Relaxed surfaces of Ca2Pd5As2 (P4/mmm)

Miller indices refer to the conventional cell with roughly a = 4.4 Å, c = 8.8 Å. A slab's termination, or an adsorbate's site, needn't be the most stable one. Unless it was free, the lattice is the bulk crystal's, which may come from another functional.

A (100) slab (4 As, 4 Ca and 10 Pd atoms), relaxed in RPBE with the first 9 atoms held:
18
Lattice="4.442 0 0 0 8.8053 0 0 0 21.6829" pbc="T T F"
Pd 2.221 0 9.731
Pd 0 1.998 9.731
As 2.221 3.092 9.731
As 2.221 5.714 9.731
Pd 0 6.808 9.731
Ca 0 0 11.952
Pd 2.221 1.998 11.952
Ca 0 4.403 11.952
Pd 2.221 6.808 11.952
Ca 0 0 7.444
Pd 2.221 1.991 7.569
Pd 2.221 6.814 7.569
Ca 0 4.403 7.719
Pd 2.221 0 13.976
Pd 0 2.036 13.995
Pd 0 6.769 13.995
As 2.221 3.034 14.254
As 2.221 5.772 14.254

A (100) slab (4 As, 4 Ca and 10 Pd atoms), relaxed in RPBE with the first 9 atoms held:
18
Lattice="4.442 0 0 0 8.8053 0 0 0 21.6829" pbc="T T F"
Ca 0 0 6.194
Pd 2.221 1.991 6.319
Pd 2.221 6.814 6.319
Ca 0 4.403 6.469
Pd 2.221 0 8.481
Pd 0 1.998 8.481
As 2.221 3.092 8.481
As 2.221 5.714 8.481
Pd 0 6.808 8.481
Ca 0 0 10.561
Pd 2.221 2.108 10.765
Pd 2.221 6.697 10.765
Ca 0 4.403 10.971
Pd 0 1.858 12.681
Pd 0 6.947 12.681
Pd 2.221 0 12.751
As 2.221 2.51 13.319
As 2.221 6.295 13.319

A (100) slab (4 As, 4 Ca and 10 Pd atoms), relaxed in RPBE with the first 9 atoms held:
18
Lattice="4.442 0 0 0 8.8053 0 0 0 21.6829" pbc="T T F"
As 2.221 3.034 6.179
As 2.221 5.772 6.179
Pd 0 2.036 6.438
Pd 0 6.769 6.438
Pd 2.221 0 6.457
Ca 0 0 8.481
Pd 2.221 1.998 8.481
Ca 0 4.403 8.481
Pd 2.221 6.808 8.481
As 2.221 3.052 10.684
As 2.221 5.753 10.684
Pd 2.221 0 10.775
Pd 0 1.935 10.828
Pd 0 6.87 10.828
Ca 0 4.403 12.703
Pd 2.221 2.008 12.888
Pd 2.221 6.798 12.888
Ca 0 0 13.118

A (100) slab with CO added as an adsorbate (8 As, 1 C, 8 Ca, 1 O and 20 Pd atoms), relaxed in RPBE with the first 18 atoms held:
38
Lattice="-8.8839 0 0 -4.442 -8.8053 0 0 0 21.6829" pbc="T T F"
As -11.105 -5.772 6.179
As -6.663 -5.772 6.179
As -6.663 -3.034 6.179
As -2.221 -3.034 6.179
Pd -8.884 -6.769 6.438
Pd -4.442 -6.769 6.438
Pd -8.884 -2.036 6.438
Pd -4.442 -2.036 6.438
Pd -6.663 0 6.457
Pd -2.221 0 6.457
Pd -11.105 -6.808 8.481
Pd -6.663 -6.808 8.481
Ca -8.884 -4.403 8.481
Ca -4.442 -4.403 8.481
Pd -6.663 -1.998 8.481
Pd -2.221 -1.998 8.481
Ca -4.442 0 8.481
Ca 0 0 8.481
Pd -8.91 -6.773 10.56
Pd -4.415 -6.773 10.56
Pd -11.105 -8.748 10.681
As -11.105 -5.662 10.71
As -6.663 -3.126 10.702
As -2.221 -2.884 10.728
Pd -2.221 -0.026 10.721
Pd -8.843 -1.895 10.871
Pd -4.483 -1.895 10.871
As -6.663 -6.422 11.408
Ca -8.833 -4.387 12.667
Ca -4.493 -4.387 12.667
Pd -6.663 -1.778 12.789
Pd -11.105 -6.804 12.856
Ca -8.769 -8.582 13.014
Ca -4.556 -8.582 13.014
Pd -2.221 -2.008 13.041
Pd -6.663 -6.312 13.825
C -2.221 -1.949 14.931
O -2.221 -2.003 16.098

A (100) slab with CO added as an adsorbate (8 As, 1 C, 8 Ca, 1 O and 20 Pd atoms), relaxed in RPBE with the first 18 atoms held:
38
Lattice="-8.8839 0 0 -4.442 -8.8053 0 0 0 21.6829" pbc="T T F"
As -11.105 -5.772 6.179
As -6.663 -5.772 6.179
As -6.663 -3.034 6.179
As -2.221 -3.034 6.179
Pd -8.884 -6.769 6.438
Pd -4.442 -6.769 6.438
Pd -8.884 -2.036 6.438
Pd -4.442 -2.036 6.438
Pd -6.663 0 6.457
Pd -2.221 0 6.457
Pd -11.105 -6.808 8.481
Pd -6.663 -6.808 8.481
Ca -8.884 -4.403 8.481
Ca -4.442 -4.403 8.481
Pd -6.663 -1.998 8.481
Pd -2.221 -1.998 8.481
Ca -4.442 0 8.481
Ca 0 0 8.481
Pd -2.221 0 10.42
Pd -8.835 -6.846 10.621
Pd -4.491 -6.846 10.621
Pd -8.933 -1.959 10.621
Pd -4.393 -1.959 10.621
Pd -6.663 0 10.585
As -6.663 -5.738 10.881
As -2.221 -3.067 10.881
As -11.105 -6.367 11.365
As -6.663 -2.438 11.365
Ca -8.884 -4.403 12.639
Ca -4.442 -4.403 12.639
Pd -6.663 -7.433 12.826
Pd -2.221 -1.372 12.826
Ca -8.465 0 12.962
Ca -4.86 0 12.962
Pd -11.105 -6.397 13.793
Pd -6.663 -2.409 13.793
C -2.221 0 14.368
O -2.221 0 15.557

A (100) slab (8 As, 8 Ca and 20 Pd atoms), relaxed in RPBE with the first 18 atoms held:
36
Lattice="-8.8839 0 0 -4.442 -8.8053 0 0 0 21.6829" pbc="T T F"
As -11.105 -5.772 6.179
As -6.663 -5.772 6.179
As -6.663 -3.034 6.179
As -2.221 -3.034 6.179
Pd -8.884 -6.769 6.438
Pd -4.442 -6.769 6.438
Pd -8.884 -2.036 6.438
Pd -4.442 -2.036 6.438
Pd -6.663 0 6.457
Pd -2.221 0 6.457
Pd -11.105 -6.808 8.481
Pd -6.663 -6.808 8.481
Ca -8.884 -4.403 8.481
Ca -4.442 -4.403 8.481
Pd -6.663 -1.998 8.481
Pd -2.221 -1.998 8.481
Ca -4.442 0 8.481
Ca 0 0 8.481
Pd -8.926 -6.795 10.582
Pd -4.4 -6.795 10.582
Pd -11.105 -8.772 10.688
As -11.105 -5.645 10.706
As -6.663 -3.171 10.676
As -2.221 -2.892 10.717
Pd -2.221 -0.016 10.721
Pd -8.834 -1.926 10.843
Pd -4.492 -1.926 10.843
As -6.663 -6.381 11.368
Ca -8.83 -4.399 12.69
Ca -4.496 -4.399 12.69
Pd -11.105 -6.811 12.839
Pd -6.663 -1.848 12.778
Ca -8.777 -8.633 13.01
Ca -4.549 -8.633 13.01
Pd -2.221 -2.023 12.97
Pd -6.663 -6.441 13.792
